Relaxed structures from a DFT study of the reaction HCOOH* → HCO* + OH* on Mo(110) precovered with 1.7 PhEt per nm²

They can include metastable forms and reference structures, such as a clean host or a free molecule. Learned potentials proposed many of the starting structures, and made any amorphous part.

A slab (C24H30Mo100), relaxed in rev-vdW-DF2 with the first 50 atoms held:
154
Lattice="13.6343 0 0 -4.5448 12.8545 0 0 0 25" pbc="T T F"
Mo 0 0 6
Mo 2.727 0 6
Mo 5.454 0 6
Mo 8.181 0 6
Mo 10.907 0 6
Mo -0.909 2.571 6
Mo 1.818 2.571 6
Mo 4.545 2.571 6
Mo 7.272 2.571 6
Mo 9.998 2.571 6
Mo -1.818 5.142 6
Mo 0.909 5.142 6
Mo 3.636 5.142 6
Mo 6.363 5.142 6
Mo 9.089 5.142 6
Mo -2.727 7.713 6
Mo 0 7.713 6
Mo 2.727 7.713 6
Mo 5.454 7.713 6
Mo 8.181 7.713 6
Mo -3.636 10.284 6
Mo -0.909 10.284 6
Mo 1.818 10.284 6
Mo 4.545 10.284 6
Mo 7.272 10.284 6
Mo 0.909 1.286 8.226
Mo 3.636 1.286 8.226
Mo 6.363 1.286 8.226
Mo 9.089 1.286 8.226
Mo 11.816 1.286 8.226
Mo 0 3.856 8.226
Mo 2.727 3.856 8.226
Mo 5.454 3.856 8.226
Mo 8.181 3.856 8.226
Mo 10.907 3.856 8.226
Mo -0.909 6.427 8.226
Mo 1.818 6.427 8.226
Mo 4.545 6.427 8.226
Mo 7.272 6.427 8.226
Mo 9.999 6.427 8.226
Mo -1.818 8.998 8.226
Mo 0.909 8.998 8.226
Mo 3.636 8.998 8.226
Mo 6.363 8.998 8.226
Mo 9.089 8.998 8.226
Mo -2.727 11.569 8.226
Mo 0 11.569 8.226
Mo 2.727 11.569 8.226
Mo 5.454 11.569 8.226
Mo 8.181 11.569 8.226
Mo 4.56 2.577 10.448
Mo 7.275 2.555 10.45
Mo 0.913 5.128 10.439
Mo 9.093 5.132 10.435
Mo -2.708 7.717 10.449
Mo 2.729 7.702 10.438
Mo 4.551 10.282 10.433
Mo -1.812 12.849 10.444
Mo 5.45 0.015 10.457
Mo 1.837 2.561 10.471
Mo 9.985 2.572 10.461
Mo 12.709 2.586 10.456
Mo 3.624 5.141 10.459
Mo 6.356 5.143 10.477
Mo -1.821 5.157 10.464
Mo 0.012 7.695 10.468
Mo 5.44 7.728 10.452
Mo 8.197 7.704 10.462
Mo -0.928 10.284 10.454
Mo 1.814 10.285 10.475
Mo 7.276 10.276 10.459
Mo 9.993 10.271 10.451
Mo -4.532 12.851 10.463
Mo 3.645 12.851 10.466
Mo 6.371 12.85 10.45
Mo 11.834 1.245 12.599
Mo 0.854 1.31 12.606
Mo 6.378 1.276 12.589
Mo 9.123 1.272 12.59
Mo 0.023 3.845 12.573
Mo 2.743 3.844 12.585
Mo 5.46 3.833 12.566
Mo -0.887 6.4 12.593
Mo 7.259 6.46 12.579
Mo -1.803 8.984 12.572
Mo 0.896 9.018 12.577
Mo 6.383 8.995 12.589
Mo 9.088 9.014 12.586
Mo 2.765 11.575 12.575
Mo 5.466 11.562 12.582
Mo 8.172 11.566 12.59
Mo 3.632 1.267 12.694
Mo 8.211 3.841 12.686
Mo 10.945 3.83 12.744
Mo 1.844 6.425 12.69
Mo 10.002 6.418 12.683
Mo 3.65 8.984 12.691
Mo 0.042 11.544 12.747
Mo -2.711 11.573 12.688
Mo 4.575 6.395 12.751
C 2.047 0.469 14.585
C 8.454 5.699 14.577
C 2.106 8.31 14.592
C 4.497 0.275 14.814
H 1.155 1.091 14.847
C 10.895 5.476 14.809
H 7.574 6.336 14.834
C 4.545 8.061 14.842
H 1.224 8.943 14.846
C 3.334 1.136 14.86
C 9.44 3.451 14.92
C 10.767 4.028 14.935
C 8.272 4.272 14.87
C 3.073 6.05 14.914
C 9.744 6.352 14.855
C 4.408 6.614 14.943
C 1.912 6.883 14.871
C 3.404 8.942 14.871
C -1.488 11.091 14.888
C -0.162 11.68 14.93
C -2.664 11.9 14.877
H -1.782 5.905 15.145
H 5.445 0.708 15.167
H 5.505 8.485 15.169
H -1.576 10.05 15.224
H 2.787 10.984 15.203
H 9.339 2.419 15.272
H 7.348 3.924 15.336
H 2.961 5.028 15.278
H 0.99 6.544 15.349
H 9.038 8.338 15.299
H -3.59 11.534 15.325
H 11.576 3.466 15.407
H 5.2 6.045 15.438
H 0.632 11.136 15.446
H 2.512 3.013 15.456
H 4.281 2.913 15.61
H 10.773 8.086 15.573
H 4.484 10.66 15.557
C 9.782 7.611 15.691
C 3.471 10.232 15.656
C 3.342 2.348 15.763
C 3.116 10.042 17.137
C 3.18 1.977 17.244
C 9.499 7.343 17.176
H 8.502 6.898 17.312
H 2.096 9.644 17.253
H 2.238 1.433 17.411
H 4.005 1.33 17.578
H 10.239 6.642 17.594
H 3.808 9.332 17.614
H 3.174 10.997 17.682
H 9.539 8.274 17.76
H 3.171 2.876 17.878
